Relaxed structures from a DFT study of the reaction Ge2H6(g) → Ge2H5* + H* (dissociative adsorption) at two top atoms that surface each other across a trough (bare Si and bare Si) on otherwise H-covered Si(110)

They can include metastable forms and reference structures, such as a clean host or a free molecule. Learned potentials proposed many of the starting structures, and made any amorphous part.

A slab (Ge2H28Si60), relaxed in r2SCAN+rVV10 with the first 24 atoms held:
90
Lattice="11.5311 0 0 0 10.8716 0 0 0 27.5" pbc="T T F"
H 0 0.499 6
H 3.844 0.499 6
H 7.687 0.499 6
H 1.922 3.578 6
H 5.766 3.578 6
H 9.609 3.578 6
H 0 5.934 6
H 3.844 5.934 6
H 7.687 5.934 6
H 1.922 9.014 6
H 5.766 9.014 6
H 9.609 9.014 6
Si 0 1.359 7.217
Si 3.844 1.359 7.217
Si 7.687 1.359 7.217
Si 1.922 2.718 7.217
Si 5.766 2.718 7.217
Si 9.609 2.718 7.217
Si 0 6.795 7.217
Si 3.844 6.795 7.217
Si 7.687 6.795 7.217
Si 1.922 8.154 7.217
Si 5.766 8.154 7.217
Si 9.609 8.154 7.217
Si 1.921 4.079 9.13
Si 5.766 4.08 9.13
Si 9.609 4.08 9.126
Si 0 5.436 9.13
Si 3.843 5.437 9.131
Si 7.687 5.437 9.131
Si 1.922 9.512 9.13
Si 5.766 9.512 9.131
Si 9.609 9.512 9.131
Si 0 10.87 9.13
Si 3.844 10.869 9.127
Si 7.687 10.869 9.13
Si -0.001 1.359 11.048
Si 3.841 1.36 11.042
Si 7.689 1.359 11.047
Si 1.92 2.719 11.049
Si 5.765 2.714 11.045
Si 9.609 2.718 11.039
Si 1.923 8.152 11.049
Si 0 6.795 11.05
Si 3.846 6.793 11.052
Si 7.686 6.795 11.051
Si 5.766 8.157 11.053
Si 9.609 8.154 11.052
Si 3.84 0.002 12.958
Si 7.688 0.008 12.971
Si 11.528 0.003 12.97
Si 1.923 4.075 12.971
Si 5.768 4.076 12.967
Si 9.611 4.074 12.956
Si 0 5.436 12.97
Si 3.843 5.436 12.976
Si 7.691 5.435 12.972
Si 1.917 9.514 12.966
Si 5.766 9.517 12.975
Si 9.607 9.512 12.975
Si 5.774 2.652 14.849
Si 0.004 1.367 14.884
Si 3.827 1.352 14.883
Si 7.718 1.361 14.903
Si 1.921 2.717 14.889
Si 9.625 2.726 14.876
Si 3.836 6.809 14.884
Si 7.682 6.8 14.885
Si 11.528 6.802 14.882
Si 5.761 8.147 14.884
Si 9.605 8.142 14.886
Si 1.916 8.15 14.877
H 5.706 3.812 15.942
H 3.839 0.453 16.073
H 7.696 0.467 16.096
H 11.527 0.495 16.097
H 1.924 3.592 16.1
H 9.644 3.639 16.055
H 0.003 5.929 16.095
H 3.832 5.936 16.096
H 7.677 5.919 16.093
H 1.915 9.025 16.089
H 5.766 9.02 16.097
H 9.605 9.017 16.098
H 5.148 2.114 17.546
Ge 5.391 3.672 17.68
H 8.532 2.127 17.956
H 8.613 4.567 18.277
Ge 7.72 3.334 18.442
H 7.545 3.137 19.956

A slab (Ge2H28Si60), relaxed in r2SCAN+rVV10 with the first 24 atoms held:
90
Lattice="11.5311 0 0 0 10.8716 0 0 0 27.5" pbc="T T F"
H 0 0.499 6
H 3.844 0.499 6
H 7.687 0.499 6
H 1.922 3.578 6
H 5.766 3.578 6
H 9.609 3.578 6
H 0 5.934 6
H 3.844 5.934 6
H 7.687 5.934 6
H 1.922 9.014 6
H 5.766 9.014 6
H 9.609 9.014 6
Si 0 1.359 7.217
Si 3.844 1.359 7.217
Si 7.687 1.359 7.217
Si 1.922 2.718 7.217
Si 5.766 2.718 7.217
Si 9.609 2.718 7.217
Si 0 6.795 7.217
Si 3.844 6.795 7.217
Si 7.687 6.795 7.217
Si 1.922 8.154 7.217
Si 5.766 8.154 7.217
Si 9.609 8.154 7.217
Si 7.687 0 9.132
Si 1.922 4.08 9.129
Si 5.766 4.079 9.13
Si 9.609 4.078 9.128
Si -0.001 5.435 9.129
Si 3.845 5.436 9.131
Si 7.688 5.436 9.13
Si 1.922 9.512 9.129
Si 5.767 9.512 9.132
Si 9.608 9.512 9.131
Si 0 10.87 9.13
Si 3.844 10.869 9.125
Si 0 1.361 11.046
Si 3.843 1.361 11.036
Si 1.921 2.72 11.047
Si 5.767 2.715 11.047
Si 9.609 2.719 11.046
Si 11.529 6.796 11.047
Si 1.922 8.15 11.046
Si 7.689 1.358 11.053
Si 3.847 6.793 11.052
Si 7.685 6.791 11.052
Si 5.768 8.156 11.054
Si 9.606 8.153 11.051
Si 3.844 10.866 12.943
Si 0.001 0.001 12.963
Si 7.69 0.01 12.982
Si 1.92 4.079 12.968
Si 5.762 4.071 12.974
Si 9.611 4.078 12.964
Si 0 5.441 12.968
Si 3.843 5.437 12.977
Si 7.686 5.433 12.976
Si 1.92 9.512 12.961
Si 5.771 9.513 12.978
Si 9.61 9.516 12.969
Si 3.81 1.342 14.863
Si 7.71 1.374 14.912
Si 11.529 1.363 14.876
Si 5.752 2.648 14.862
Si 1.914 2.714 14.879
Si 9.624 2.726 14.882
Si 0.001 6.809 14.879
Si 3.838 6.809 14.886
Si 7.691 6.807 14.883
Si 5.765 8.147 14.892
Si 1.92 8.154 14.876
Si 9.611 8.151 14.879
H 5.56 3.862 15.92
H 3.796 0.425 16.037
H 7.702 0.492 16.115
H 11.53 0.491 16.09
H 1.932 3.579 16.098
H 9.663 3.608 16.085
H 0.004 5.934 16.091
H 3.821 5.938 16.099
H 7.704 5.929 16.093
H 1.919 9.031 16.086
H 5.767 9.025 16.102
H 9.609 9.025 16.091
H 7.467 3.34 17.248
Ge 6.026 3.887 17.586
H 5.69 0.413 17.78
H 3.649 1.648 18.416
Ge 5.178 1.716 18.403
H 5.624 1.705 19.871

A slab (Ge2H28Si60), relaxed in r2SCAN+rVV10 with the first 24 atoms held:
90
Lattice="11.5311 0 0 0 10.8716 0 0 0 27.5" pbc="T T F"
H 0 0.499 6
H 3.844 0.499 6
H 7.687 0.499 6
H 1.922 3.578 6
H 5.766 3.578 6
H 9.609 3.578 6
H 0 5.934 6
H 3.844 5.934 6
H 7.687 5.934 6
H 1.922 9.014 6
H 5.766 9.014 6
H 9.609 9.014 6
Si 0 1.359 7.217
Si 3.844 1.359 7.217
Si 7.687 1.359 7.217
Si 1.922 2.718 7.217
Si 5.766 2.718 7.217
Si 9.609 2.718 7.217
Si 0 6.795 7.217
Si 3.844 6.795 7.217
Si 7.687 6.795 7.217
Si 1.922 8.154 7.217
Si 5.766 8.154 7.217
Si 9.609 8.154 7.217
Si 3.845 0.002 9.132
Si 7.689 0.003 9.134
Si 1.92 4.078 9.127
Si 5.77 4.069 9.137
Si 9.608 4.075 9.133
Si 3.848 5.426 9.12
Si 7.686 5.434 9.128
Si 11.528 5.436 9.131
Si 1.923 9.516 9.129
Si 5.767 9.517 9.127
Si 9.606 9.513 9.13
Si 11.529 10.869 9.129
Si 0 1.357 11.045
Si 1.925 2.708 11.036
Si 3.849 6.808 11.025
Si 11.524 6.803 11.047
Si 1.919 8.155 11.05
Si 5.774 8.159 11.048
Si 3.855 1.358 11.052
Si 7.68 1.355 11.057
Si 5.77 2.727 11.07
Si 9.605 2.714 11.053
Si 7.687 6.788 11.05
Si 9.6 8.161 11.055
Si 3.875 5.355 12.886
Si 3.851 0.04 13.003
Si 7.682 0.049 13.017
Si 11.526 0.005 12.973
Si 1.907 4.067 12.952
Si 9.604 4.07 12.977
Si 7.666 5.409 12.953
Si 11.525 5.431 12.954
Si 1.938 9.539 12.954
Si 5.767 9.542 12.954
Si 9.594 9.538 12.967
Si 5.787 3.988 13.061
Si 3.85 6.895 14.635
Si 11.522 1.382 14.874
Si 3.944 1.46 14.883
Si 7.572 1.466 14.908
Si 1.938 2.695 14.854
Si 9.577 2.701 14.887
Si 7.72 6.779 14.859
Si 11.518 6.792 14.869
Si 5.812 8.146 14.865
Si 1.895 8.152 14.869
Si 9.613 8.162 14.867
Si 5.75 2.952 15.181
H 3.793 5.667 15.847
H 1.878 3.629 16.029
H 0.013 0.499 16.083
H 3.842 0.538 16.065
H 7.66 0.544 16.088
H 9.633 3.601 16.082
H 0.004 5.94 16.099
H 7.742 5.937 16.091
H 2.003 8.981 16.107
H 5.698 8.97 16.107
H 9.608 9.007 16.1
H 5.773 6.078 17.303
Ge 4.3 5.726 17.407
H 3.534 2.502 17.624
H 3.505 6.939 17.906
Ge 3.777 3.669 18.552
H 4.997 3.425 19.433
H 2.556 3.944 19.426
